Relaxed surfaces of GaMg3N3 (C2/m)

Miller indices refer to the conventional cell with roughly a = 17.3 Å, b = 3.4 Å, c = 5.9 Å, beta = 96.4°. A slab's termination, or an adsorbate's site, needn't be the most stable one. Unless it was free, the lattice is the bulk crystal's, which may come from another functional.

A (100) slab (4 Ga, 12 Mg and 12 N atoms), relaxed in r2SCAN:
28
Lattice="3.3526 0 0 0 5.91 0 0 0 29.6231" pbc="T T F"
Mg 1.676 3.967 7.153
Ga 0 0.943 7.292
N 1.676 1.916 7.456
N 0 5.008 7.461
Mg 0 4.94 9.524
Mg 1.676 1.972 9.572
N 1.676 3.951 10.503
N 0 1.001 10.559
Mg 0 3.004 11.493
Mg 1.676 5.894 11.516
N 0 3.034 13.56
N 1.676 5.853 13.591
Mg 0 1.012 13.806
Ga 1.676 3.973 13.893
Ga 1.676 0.017 15.73
Mg 0 2.978 15.818
N 1.676 4.048 16.032
N 0 0.957 16.063
Mg 0 0.986 18.13
Mg 1.676 4.006 18.107
N 1.676 0.039 19.121
N 0 2.99 19.064
Mg 1.676 2.019 20.051
Mg 0 4.96 20.099
N 1.676 2.075 22.167
N 0 4.892 22.162
Ga 0 3.048 22.331
Mg 1.676 0.024 22.47
